Relaxed structures from a DFT study of cyclo[C(CH3)(SiI)CHCHCHCH] adsorbed on Si-terminated PtSi(011) (axes b < a < c)

They can include metastable forms and reference structures, such as a clean host or a free molecule. Learned potentials proposed many of the starting structures, and made any amorphous part.

A slab (C6H7IPt48Si49), relaxed in rev-vdW-DF2 with the first 48 atoms held:
111
Lattice="13.2958 0 0 -5.9615 11.8844 0 0 0 25" pbc="T T F"
Si 6.135 1.099 6
Si 12.101 1.52 6
Si 1.321 4.07 6
Si 7.286 4.491 6
Si -3.494 7.041 6
Si 2.472 7.462 6
Si 4.988 10.012 6
Si -2.342 10.433 6
Pt 3.877 0.831 6.859
Pt 8.06 2.352 6.859
Pt -0.938 3.802 6.859
Pt 3.245 5.323 6.859
Pt 7.544 6.773 6.859
Pt -1.569 8.294 6.859
Pt 2.729 9.744 6.859
Pt 6.912 11.265 6.859
Pt 10.164 0.376 7.21
Pt 1.167 1.826 7.21
Pt 5.35 3.347 7.21
Pt 9.648 4.797 7.21
Pt 0.535 6.318 7.21
Pt 4.834 7.768 7.21
Pt -4.279 9.289 7.21
Pt 0.019 10.739 7.21
Si 7.906 0.108 8.069
Si 10.422 2.658 8.069
Si 3.091 3.079 8.069
Si 5.607 5.629 8.069
Si -1.723 6.051 8.069
Si 0.793 8.601 8.069
Si 6.758 9.022 8.069
Si -4.021 11.572 8.069
Si 4.608 0.151 9.099
Si 7.124 2.701 9.099
Si -0.206 3.122 9.099
Si 2.31 5.672 9.099
Si 8.275 6.093 9.099
Si -2.505 8.643 9.099
Si 3.461 9.065 9.099
Si 5.977 11.615 9.099
Pt 0.567 0.984 9.958
Pt 4.866 2.433 9.958
Pt 9.049 3.955 9.958
Pt 0.051 5.405 9.958
Pt 4.234 6.926 9.958
Pt 8.533 8.376 9.958
Pt -0.58 9.897 9.958
Pt 3.719 11.347 9.958
Pt 1.537 7.891 10.249
Pt 6.948 0.479 10.313
Pt 11.161 1.97 10.275
Pt 2.14 3.454 10.286
Pt 6.364 4.932 10.262
Pt -2.671 6.415 10.281
Pt 5.818 9.375 10.256
Pt -3.271 10.868 10.253
Si 1.751 10.197 10.999
Si 2.827 1.292 11.087
Si -1.96 4.269 11.129
Si 4.127 4.639 11.116
Si 6.53 7.229 11.126
Si 7.801 10.55 11.129
Si 8.927 1.672 11.226
Si -0.683 7.564 11.161
Si 5.568 1.647 12.181
Si 4.464 10.54 12.232
Si -0.387 1.224 12.293
Si 8.097 4.152 12.32
Si 0.732 4.645 12.309
Si 3.259 7.153 12.278
Si 9.231 7.566 12.305
Si -1.613 10.09 12.265
Pt 5.781 3.902 13.017
Pt 5.247 8.365 13.029
Pt 0.364 11.322 12.998
Pt 10.582 0.966 13.066
Pt 1.563 2.444 13.092
Pt 10.056 5.388 13.062
Pt 0.916 6.958 13.091
Pt 2.457 9.355 13.073
Pt -3.896 9.877 13.055
Pt 3.582 0.422 13.162
Pt -1.202 3.397 13.214
Pt 3.049 4.91 13.228
Pt 7.267 6.332 13.202
Pt 6.727 10.816 13.227
Pt -1.758 7.864 13.292
Pt 7.855 1.846 13.532
Si 3.831 2.75 13.976
Si 2.897 11.53 14.105
Si 1.315 0.169 14.209
Si 9.842 3.159 14.217
Si -0.95 5.694 14.212
Si 5.002 6.123 14.191
Si 7.496 8.633 14.183
Si 0.228 9.15 14.18
Si 6.435 0.603 15.076
C 2.63 11.089 15.989
C 0.615 9.656 16.062
C 2.976 9.652 16.248
C 1.875 8.877 16.32
H 4.005 9.291 16.307
C 1.093 11.136 16.314
H 1.885 7.792 16.435
I 4.622 2.002 16.468
H 3.193 11.82 16.593
H -0.235 9.387 16.708
C 0.892 11.485 17.794
H 7.231 0.608 18.026
H -0.173 11.443 18.07
H 1.435 10.764 18.426

A slab (C6H7IPt48Si49), relaxed in rev-vdW-DF2 with the first 48 atoms held:
111
Lattice="13.2958 0 0 -5.9615 11.8844 0 0 0 25" pbc="T T F"
Si 6.135 1.099 6
Si 12.101 1.52 6
Si 1.321 4.07 6
Si 7.286 4.491 6
Si -3.494 7.041 6
Si 2.472 7.462 6
Si 4.988 10.012 6
Si -2.342 10.433 6
Pt 3.877 0.831 6.859
Pt 8.06 2.352 6.859
Pt -0.938 3.802 6.859
Pt 3.245 5.323 6.859
Pt 7.544 6.773 6.859
Pt -1.569 8.294 6.859
Pt 2.729 9.744 6.859
Pt 6.912 11.265 6.859
Pt 10.164 0.376 7.21
Pt 1.167 1.826 7.21
Pt 5.35 3.347 7.21
Pt 9.648 4.797 7.21
Pt 0.535 6.318 7.21
Pt 4.834 7.768 7.21
Pt -4.279 9.289 7.21
Pt 0.019 10.739 7.21
Si 7.906 0.108 8.069
Si 10.422 2.658 8.069
Si 3.091 3.079 8.069
Si 5.607 5.629 8.069
Si -1.723 6.051 8.069
Si 0.793 8.601 8.069
Si 6.758 9.022 8.069
Si -4.021 11.572 8.069
Si 4.608 0.151 9.099
Si 7.124 2.701 9.099
Si -0.206 3.122 9.099
Si 2.31 5.672 9.099
Si 8.275 6.093 9.099
Si -2.505 8.643 9.099
Si 3.461 9.065 9.099
Si 5.977 11.615 9.099
Pt 0.567 0.984 9.958
Pt 4.866 2.433 9.958
Pt 9.049 3.955 9.958
Pt 0.051 5.405 9.958
Pt 4.234 6.926 9.958
Pt 8.533 8.376 9.958
Pt -0.58 9.897 9.958
Pt 3.719 11.347 9.958
Pt 6.361 4.945 10.248
Pt 5.806 9.384 10.249
Pt 6.946 0.469 10.274
Pt 11.173 1.964 10.297
Pt 2.148 3.434 10.285
Pt -2.677 6.413 10.263
Pt 1.543 7.892 10.252
Pt -3.272 10.879 10.262
Si 1.756 10.196 11.016
Si 8.944 1.647 11.141
Si -1.975 4.276 11.135
Si 4.111 4.641 11.104
Si 6.512 7.246 11.117
Si -0.694 7.579 11.11
Si 7.785 10.566 11.133
Si 2.825 1.276 11.209
Si 5.517 1.694 12.212
Si -0.461 1.248 12.308
Si 8.064 4.231 12.281
Si 0.693 4.624 12.286
Si 3.249 7.169 12.272
Si 9.187 7.615 12.294
Si -1.637 10.167 12.272
Si 4.399 10.582 12.307
Pt 5.714 3.984 12.977
Pt 10.023 5.439 13.049
Pt 5.222 8.392 13.028
Pt -3.924 9.925 13.047
Pt 0.399 11.412 12.968
Pt 1.517 2.457 13.068
Pt 0.895 6.925 13.062
Pt 2.443 9.349 13.106
Pt 10.488 0.965 13.154
Pt 7.822 1.961 13.225
Pt -1.266 3.406 13.23
Pt 3.012 4.938 13.216
Pt 7.234 6.379 13.2
Pt -1.791 7.874 13.203
Pt 6.688 10.849 13.225
Pt 3.548 0.471 13.491
Si 3.808 2.836 14.082
Si 0.187 9.106 14.05
Si 9.754 3.184 14.196
Si -1.003 5.71 14.164
Si 4.967 6.156 14.214
Si 7.474 8.672 14.171
Si 2.562 11.635 14.165
Si 1.228 0.228 14.275
Si 5.357 0.147 15.063
C 0.34 9.497 15.954
C 2.075 11.251 16.045
C 1.693 8.931 16.298
C 0.525 11.017 16.282
I 5.205 2.516 16.428
H 1.878 7.86 16.401
C 2.635 9.893 16.357
H -0.5 9.053 16.51
H 3.698 9.718 16.533
H 8.42 0.181 16.682
C 0.195 11.249 17.763
H -0.875 11.082 17.962
H 6.408 0.387 18.079
H 0.776 10.55 18.386

A slab (C6H7IPt48Si49), relaxed in rev-vdW-DF2 with the first 48 atoms held:
111
Lattice="13.2958 0 0 -5.9615 11.8844 0 0 0 25" pbc="T T F"
Si 6.135 1.099 6
Si 12.101 1.52 6
Si 1.321 4.07 6
Si 7.286 4.491 6
Si -3.494 7.041 6
Si 2.472 7.462 6
Si 4.988 10.012 6
Si -2.342 10.433 6
Pt 3.877 0.831 6.859
Pt 8.06 2.352 6.859
Pt -0.938 3.802 6.859
Pt 3.245 5.323 6.859
Pt 7.544 6.773 6.859
Pt -1.569 8.294 6.859
Pt 2.729 9.744 6.859
Pt 6.912 11.265 6.859
Pt 10.164 0.376 7.21
Pt 1.167 1.826 7.21
Pt 5.35 3.347 7.21
Pt 9.648 4.797 7.21
Pt 0.535 6.318 7.21
Pt 4.834 7.768 7.21
Pt -4.279 9.289 7.21
Pt 0.019 10.739 7.21
Si 7.906 0.108 8.069
Si 10.422 2.658 8.069
Si 3.091 3.079 8.069
Si 5.607 5.629 8.069
Si -1.723 6.051 8.069
Si 0.793 8.601 8.069
Si 6.758 9.022 8.069
Si -4.021 11.572 8.069
Si 4.608 0.151 9.099
Si 7.124 2.701 9.099
Si -0.206 3.122 9.099
Si 2.31 5.672 9.099
Si 8.275 6.093 9.099
Si -2.505 8.643 9.099
Si 3.461 9.065 9.099
Si 5.977 11.615 9.099
Pt 0.567 0.984 9.958
Pt 4.866 2.433 9.958
Pt 9.049 3.955 9.958
Pt 0.051 5.405 9.958
Pt 4.234 6.926 9.958
Pt 8.533 8.376 9.958
Pt -0.58 9.897 9.958
Pt 3.719 11.347 9.958
Pt 6.354 4.938 10.249
Pt 6.945 0.463 10.295
Pt 11.17 1.948 10.267
Pt 2.135 3.438 10.257
Pt -2.69 6.39 10.288
Pt 1.563 7.912 10.254
Pt 5.803 9.383 10.278
Pt -3.267 10.885 10.253
Si 2.848 1.299 11.122
Si 8.945 1.623 11.139
Si -1.962 4.246 11.094
Si 4.137 4.604 11.121
Si 6.502 7.223 11.116
Si -0.698 7.597 11.051
Si 1.698 10.214 11.143
Si 7.78 10.575 11.1
Si 9.226 7.472 12.194
Si -0.441 1.224 12.287
Si 5.563 1.607 12.307
Si 0.732 4.576 12.269
Si 3.226 7.156 12.293
Si -1.566 10.14 12.265
Si 4.357 10.538 12.304
Si 8.162 4.189 12.36
Pt -3.92 9.857 12.94
Pt 1.543 2.41 13.047
Pt 5.783 3.931 13.023
Pt 0.86 6.908 12.952
Pt 10.543 0.957 13.078
Pt 5.215 8.343 13.061
Pt 3.571 0.412 13.202
Pt 7.848 1.852 13.24
Pt -1.271 3.413 13.204
Pt 3.036 4.844 13.198
Pt 7.314 6.337 13.203
Pt -1.837 7.88 13.181
Pt 2.393 9.319 13.228
Pt 6.682 10.821 13.209
Pt 0.349 11.279 13.176
Pt 10.001 5.42 13.833
Si 7.486 8.661 13.982
Si 4.981 6.065 14.142
Si 1.3 0.147 14.167
Si 3.852 2.707 14.162
Si 9.772 3.069 14.238
Si -0.831 5.612 14.162
Si 0.121 8.951 14.245
Si 2.672 11.576 14.201
Si -2.752 7.266 15.293
C -0.464 5.964 16.051
C -0.108 8.397 16.148
H 1.765 5.551 16.321
C 0.975 6.304 16.289
C -1.2 7.296 16.446
C 1.165 7.634 16.378
H 2.138 8.121 16.478
H -0.841 5.107 16.632
I 8.593 8.438 16.569
H -0.241 9.29 16.779
C -1.525 7.292 17.945
H -2.234 6.487 18.195
H -1.971 8.249 18.255
H -0.607 7.136 18.534

A slab (C6H7IPt48Si49), relaxed in rev-vdW-DF2 with the first 48 atoms held:
111
Lattice="13.2958 0 0 -5.9615 11.8844 0 0 0 25" pbc="T T F"
Si 6.135 1.099 6
Si 12.101 1.52 6
Si 1.321 4.07 6
Si 7.286 4.491 6
Si -3.494 7.041 6
Si 2.472 7.462 6
Si 4.988 10.012 6
Si -2.342 10.433 6
Pt 3.877 0.831 6.859
Pt 8.06 2.352 6.859
Pt -0.938 3.802 6.859
Pt 3.245 5.323 6.859
Pt 7.544 6.773 6.859
Pt -1.569 8.294 6.859
Pt 2.729 9.744 6.859
Pt 6.912 11.265 6.859
Pt 10.164 0.376 7.21
Pt 1.167 1.826 7.21
Pt 5.35 3.347 7.21
Pt 9.648 4.797 7.21
Pt 0.535 6.318 7.21
Pt 4.834 7.768 7.21
Pt -4.279 9.289 7.21
Pt 0.019 10.739 7.21
Si 7.906 0.108 8.069
Si 10.422 2.658 8.069
Si 3.091 3.079 8.069
Si 5.607 5.629 8.069
Si -1.723 6.051 8.069
Si 0.793 8.601 8.069
Si 6.758 9.022 8.069
Si -4.021 11.572 8.069
Si 4.608 0.151 9.099
Si 7.124 2.701 9.099
Si -0.206 3.122 9.099
Si 2.31 5.672 9.099
Si 8.275 6.093 9.099
Si -2.505 8.643 9.099
Si 3.461 9.065 9.099
Si 5.977 11.615 9.099
Pt 0.567 0.984 9.958
Pt 4.866 2.433 9.958
Pt 9.049 3.955 9.958
Pt 0.051 5.405 9.958
Pt 4.234 6.926 9.958
Pt 8.533 8.376 9.958
Pt -0.58 9.897 9.958
Pt 3.719 11.347 9.958
Pt 6.4 4.947 10.235
Pt 6.949 0.463 10.254
Pt 11.177 1.963 10.252
Pt 2.113 3.418 10.305
Pt -2.682 6.418 10.269
Pt 1.539 7.917 10.261
Pt 5.795 9.375 10.296
Pt -3.28 10.876 10.282
Si 4.131 4.637 10.97
Si 2.873 1.281 11.101
Si 8.951 1.628 11.111
Si -1.99 4.272 11.102
Si -0.7 7.596 11.116
Si 1.708 10.209 11.128
Si 6.506 7.247 11.162
Si 7.783 10.55 11.155
Si -0.413 1.217 12.319
Si 5.548 1.591 12.276
Si 8.064 4.202 12.267
Si 0.617 4.663 12.251
Si 3.238 7.198 12.301
Si 9.149 7.606 12.309
Si -1.597 10.155 12.278
Si 4.434 10.515 12.325
Pt 5.722 3.927 12.854
Pt 10.55 0.962 13.03
Pt 2.96 4.904 12.963
Pt 0.881 6.958 13.02
Pt 0.403 11.321 13.046
Pt 1.503 2.542 13.134
Pt 9.986 5.431 13.065
Pt -3.908 9.893 13.13
Pt 3.577 0.463 13.222
Pt 7.846 1.885 13.185
Pt -1.296 3.42 13.182
Pt -1.827 7.872 13.194
Pt 5.168 8.315 13.211
Pt 2.438 9.346 13.227
Pt 7.201 6.369 13.263
Pt 6.723 10.828 13.289
Si 3.86 2.833 14.005
Si 9.732 3.148 14.168
Si -1.035 5.737 14.169
Si 4.925 5.805 14.187
Si 7.48 8.635 14.195
Si 0.135 9.08 14.173
Si 2.694 11.632 14.16
Si 1.391 0.13 14.295
Si 1.293 2.171 15.495
C 4.008 3.418 15.823
C 4.307 4.979 15.909
H 4.818 2.845 16.302
C 3.006 5.524 16.406
H 2.823 6.596 16.511
C 2.649 3.175 16.567
H 5.128 5.181 16.623
C 2.116 4.574 16.736
I -0.854 2.411 16.776
H 1.123 4.772 17.142
H 3.265 1.448 17.767
C 2.836 2.452 17.914
H 1.882 2.345 18.45
H 3.52 3.034 18.553
